Relaxed point defects in In2GeS (I-42d)

Each is one defect in a periodic cell, named by the atoms that it adds and removes. Nearby atoms may have rearranged, and its site needn't be the most stable one. Unless it was free, the lattice is the bulk crystal's, which may come from another functional.

In in place of one S atom (Ge12In25S11, charge +2, atomic moments summing to 0.5 μB), relaxed in r2SCAN:
48
Lattice="3.005 -9.015 -6.1577 3.005 9.015 -6.1577 9.015 -3.005 6.1577" pbc="T T T"
Ge 5.934 -3.102 -9.448
In 7.504 -1.576 -8.094
In 4.439 1.553 -8.149
In 4.548 -4.428 -7.703
S 6.066 -5.932 -6.157
Ge 3.132 -2.869 -6.162
Ge 8.846 -2.822 -6.21
Ge 3.147 2.785 -6.195
In 5.947 0.055 -6.102
Ge 8.925 2.838 -6.056
S 6.025 5.971 -6.146
In 13.529 -4.515 -4.757
In 10.449 -1.389 -4.76
In 4.518 -7.464 -4.716
In 4.515 4.397 -4.691
In 7.578 -4.425 -4.59
In 4.377 -1.612 -4.225
In 7.63 1.545 -4.191
S 11.909 -3.019 -3.295
S 6.053 -8.964 -3.2
Ge 3.076 -5.912 -3.227
Ge 9.016 -5.962 -3.058
S 12.018 2.955 -3.059
Ge 8.984 6.022 -3.066
S 6.002 -3.101 -2.897
Ge 9.109 -0.135 -2.938
Ge 2.928 0.076 -2.929
S 5.979 3.076 -2.943
In 10.575 -10.551 -1.628
In 7.49 -7.446 -1.548
In 10.529 -4.509 -1.531
In 1.474 -1.554 -1.492
In 10.587 1.411 -1.471
In 7.463 4.662 -1.478
In 4.475 -4.67 -1.432
In 7.533 -1.535 -1.435
In 4.522 1.478 -1.443
S 9.074 -8.982 -0.071
S 8.979 2.997 -0.062
Ge 0.022 0.041 -0.038
Ge 6.062 0.015 0.013
S 8.99 -3.085 0.099
In 10.562 -7.427 1.439
In 4.59 -1.501 1.498
In 10.547 -1.545 1.54
In 7.397 -4.58 1.609
In 7.464 1.541 1.565
S 9.063 0.045 3.049

In in place of one S atom (Ge12In25S11, charge -2, atomic moments summing to 0.6 μB), loosely relaxed in r2SCAN:
48
Lattice="3.005 -9.015 -6.1577 3.005 9.015 -6.1577 9.015 -3.005 6.1577" pbc="T T T"
Ge 6.002 -3.087 -9.295
In 7.474 -1.503 -7.874
In 4.524 1.391 -7.892
In 4.469 -4.428 -7.68
S 6.01 -6.012 -6.184
Ge 8.93 -2.959 -6.235
S 11.973 -0.034 -6.199
Ge 3.137 2.916 -6.237
Ge 14.986 -2.99 -6.085
In 6.035 -0.003 -6.055
S 6.02 6.005 -6.124
Ge 9.085 3.035 -6.035
In 10.318 -1.435 -4.668
In 4.44 -7.447 -4.61
In 7.577 -4.508 -4.644
In 13.53 -4.533 -4.584
In 4.473 4.44 -4.648
In 4.528 -1.658 -4.548
In 7.493 1.656 -4.508
S 6.059 -8.984 -3.184
S 11.873 -3.006 -3.22
Ge 9.004 -6.025 -3.081
Ge 2.952 -5.941 -3.1
Ge 2.989 -0.126 -3.077
Ge 9.04 0.136 -3.063
S 6.031 -3.125 -2.97
S 5.996 3.125 -2.933
In 10.529 -4.561 -1.56
In 7.562 -1.436 -1.608
In 4.475 1.416 -1.583
In 10.536 -10.567 -1.543
In 7.469 -7.441 -1.525
In 4.516 -4.651 -1.462
In 1.465 -1.428 -1.463
In 10.593 1.429 -1.478
In 7.556 4.613 -1.466
Ge 6.033 -0.009 -0.06
Ge 11.959 -6.015 0.037
S 9.09 -2.944 -0.027
S 9.021 2.98 0.023
In 10.485 -7.512 1.493
In 7.563 -4.42 1.514
In 4.606 -1.502 1.504
In 10.675 -1.505 1.546
In 7.444 1.476 1.534
S 9.018 -5.982 3.11
Ge 6.037 -3.001 3.074
S 9.035 -0.015 3.051

In in place of one Ge atom (Ge11In25S12, charge -1), loosely relaxed in r2SCAN:
48
Lattice="3.005 -9.015 -6.1577 3.005 9.015 -6.1577 9.015 -3.005 6.1577" pbc="T T T"
Ge 5.97 -3.003 -9.238
S 9.085 -0.012 -9.148
In 4.529 -4.482 -7.688
In 7.516 -1.577 -7.714
In 4.536 1.573 -7.708
In 3.021 -9.003 -6.155
Ge 3.021 -3.024 -6.156
Ge 9.033 -2.998 -6.161
S 6.043 0.004 -6.18
Ge 3.018 3.007 -6.166
S 6.037 5.971 -6.151
S 6.094 -5.972 -6.145
S 11.986 0.036 -6.139
In 4.48 -1.484 -4.656
In 4.609 -7.499 -4.571
In 7.604 -4.485 -4.592
In 13.449 -4.509 -4.572
In 10.456 -1.486 -4.617
In 7.562 1.517 -4.616
In 4.441 4.533 -4.621
S 11.988 2.93 -3.172
Ge 3.061 -6.017 -3.09
Ge 9.021 -6.021 -3.06
S 6.007 -2.996 -3.087
Ge 2.996 -0.049 -3.101
Ge 8.986 -0.009 -3.073
S 5.991 3.014 -3.083
S 11.946 -2.973 -2.996
In 10.522 -10.442 -1.595
In 1.491 -1.584 -1.607
In 4.482 1.437 -1.568
In 10.515 1.432 -1.553
In 7.522 4.56 -1.551
In 7.515 -7.439 -1.495
In 4.504 -4.552 -1.539
In 10.509 -4.573 -1.508
In 7.484 -1.451 -1.526
Ge 6.002 -5.981 0.008
S 9.004 -3.004 -0.003
Ge 5.961 -0.011 -0.002
S 8.974 2.959 -0.027
In 10.589 -7.553 1.529
In 7.44 -4.483 1.545
In 4.536 -1.532 1.544
In 10.58 -1.513 1.526
In 7.424 1.508 1.5
S 9.024 0.071 2.976
Ge 6.017 -2.972 3.091

Ge in place of one S atom (Ge33In64S31, charge -2), relaxed in r2SCAN:
128
Lattice="12.02 12.02 0 -12.02 12.02 0 0 12.02 12.3155" pbc="T T T"
Ge -6.007 6.016 0.002
Ge 6.008 6.007 0.001
Ge -6.015 12.02 0.004
Ge 6.016 12.027 0.008
S -9.026 15.021 0.01
S 3.004 15.017 0
S 9.016 15.021 0.006
S -3.004 21.022 0.005
S 2.999 21.034 0.01
Ge -0.004 24.044 0.052
In -1.435 4.525 1.536
In -4.554 7.527 1.535
In 1.456 7.511 1.535
In -7.47 10.538 1.544
In -1.435 10.525 1.517
In 4.559 10.513 1.533
In -4.567 13.527 1.541
In 1.433 13.514 1.52
In 7.462 13.519 1.546
In -7.463 16.525 1.542
In -1.46 16.528 1.532
In 4.556 16.522 1.532
In -4.567 19.532 1.543
In 1.435 19.52 1.544
In -10.595 13.557 1.604
In -1.43 22.498 1.593
S 8.967 11.986 3.042
S -3.01 6.023 3.072
S 2.996 5.998 3.075
Ge -6.02 9.017 3.071
Ge -0.004 9.018 3.074
Ge 5.997 9.016 3.086
S -8.986 12.027 3.056
S -3 12.012 3.074
S 2.997 12.015 3.073
Ge -6.018 15.022 3.089
Ge -0.002 15.027 3.073
Ge 6.011 15.037 3.078
Ge 11.93 15.038 3.127
S -3.01 18.023 3.07
S 3.01 18.009 3.074
Ge 0.073 21.027 3.126
In -1.498 7.561 4.624
In -4.516 10.469 4.614
In 1.503 10.463 4.618
In -7.54 13.592 4.636
In -1.506 13.578 4.616
In 4.51 13.575 4.612
In -10.517 16.435 4.636
In -4.508 16.481 4.61
In 1.495 16.483 4.622
In 7.499 16.505 4.627
In -7.528 19.575 4.61
In -1.516 19.621 4.628
In 4.525 19.56 4.622
In -4.497 22.463 4.632
In 1.496 22.58 4.674
In -1.512 25.485 4.657
S 6.001 12.014 6.149
Ge 9.01 15.044 6.095
S -6.016 18.027 6.136
Ge 3.023 21.023 6.1
Ge -3.006 9.019 6.157
S -6.007 12.017 6.154
S -0.003 12.015 6.16
Ge -3.004 15.031 6.16
Ge 3.007 15.029 6.155
S -0.003 18.022 6.167
S 6.011 18.026 6.183
Ge -9.015 21.036 6.165
Ge -3.023 21.029 6.217
Ge -0.009 24.046 6.152
Ge 3.021 27.056 6.222
S -0.004 30.051 6.171
In -1.452 22.538 7.644
In 1.446 25.538 7.644
In -1.558 10.517 7.705
In -4.462 13.521 7.692
In 1.556 13.525 7.701
In -7.54 16.545 7.697
In -1.553 16.534 7.705
In 4.465 16.518 7.709
In -10.469 19.529 7.707
In -4.484 19.521 7.688
In 7.563 19.536 7.707
In 1.576 19.553 7.679
In -7.561 22.545 7.7
In 4.422 22.531 7.693
In -4.416 25.549 7.681
In -1.568 28.521 7.687
S -5.994 15.027 9.247
S -0.003 15.013 9.245
Ge -3.014 18.041 9.24
Ge 2.999 18.027 9.227
Ge 9.017 18.026 9.231
S -6.026 21.027 9.245
Ge -9.02 24.042 9.248
Ge -3.011 23.963 9.185
Ge 9.01 24.046 9.244
Ge 3.014 24.126 9.19
S -6.005 27.034 9.242
Ge 3.007 30.05 9.249
S -0.001 33.057 9.248
S 0.024 20.995 9.265
S 6.013 21.026 9.251
S -0.014 27.074 9.272
In 1.543 22.614 10.718
In -1.539 25.466 10.722
In -1.498 13.456 10.798
In -4.497 16.58 10.783
In 1.506 16.583 10.782
In -7.523 19.49 10.786
In -1.492 19.491 10.765
In 4.504 19.474 10.774
In -10.528 22.608 10.803
In -4.518 22.609 10.772
In 7.511 22.585 10.786
In -7.513 25.501 10.785
In 4.52 25.479 10.777
In -4.508 28.598 10.776
In 1.492 28.594 10.776
In -1.508 31.494 10.779
Ge -0.004 18.044 12.306
S -3.004 21.036 12.309
S 3.008 21.032 12.311
Ge 0.003 24.04 12.267
S -3.01 27.031 12.313
Ge 0.004 30.045 12.312
